Relaxed crystal structures

Cu3AsO4 (I-42m), relaxed in r2SCAN:
{"group": "I-42m", "cell": {"a": 4.576, "c": 9.147}, "sites": [["Cu", "2a", 0, 0, 0], ["Cu", "4d", 0, 0.5, 0.25], ["As", "2b", 0, 0, 0.5], ["O", "8i", 0.2169, 0.2169, 0.3911]]}

Cu3CrTe4 (P-43m), relaxed in r2SCAN:
{"group": "P-43m", "cell": {"a": 5.891}, "sites": [["Cu", "3c", 0, 0.5, 0.5], ["Cr", "1b", 0.5, 0.5, 0.5], ["Te", "4e", 0.2456, 0.2456, 0.2456]]}

FeCu3Al4 (P4/mmm), relaxed in r2SCAN:
{"group": "P4/mmm", "cell": {"a": 2.912, "c": 11.874}, "sites": [["Fe", "1a", 0, 0, 0], ["Cu", "1b", 0, 0, 0.5], ["Cu", "2g", 0, 0, 0.2438], ["Al", "2h", 0.5, 0.5, 0.1122], ["Al", "2h", 0.5, 0.5, 0.3703]]}

Cu3GeO4 (Pmn21), relaxed in r2SCAN:
{"group": "Pmn2_1", "cell": {"a": 6.423, "b": 5.471, "c": 5.244}, "sites": [["Cu", "2a", 0, 0.2342, 0], ["Cu", "4b", 0.2159, 0.6329, 0.0065], ["Ge", "2a", 0, 0.8781, 0.4553], ["O", "2a", 0, 0.1817, 0.5607], ["O", "2a", 0, 0.8695, 0.113], ["O", "4b", 0.2136, 0.709, 0.5709]]}

SrCu3O4 (Cmmm), relaxed in r2SCAN:
{"group": "Cmmm", "cell": {"a": 5.469, "b": 10.918, "c": 3.559}, "sites": [["Sr", "2a", 0, 0, 0], ["Cu", "2c", 0.5, 0, 0.5], ["Cu", "4j", 0, 0.249, 0.5], ["O", "8q", 0.2475, 0.374, 0.5]]}
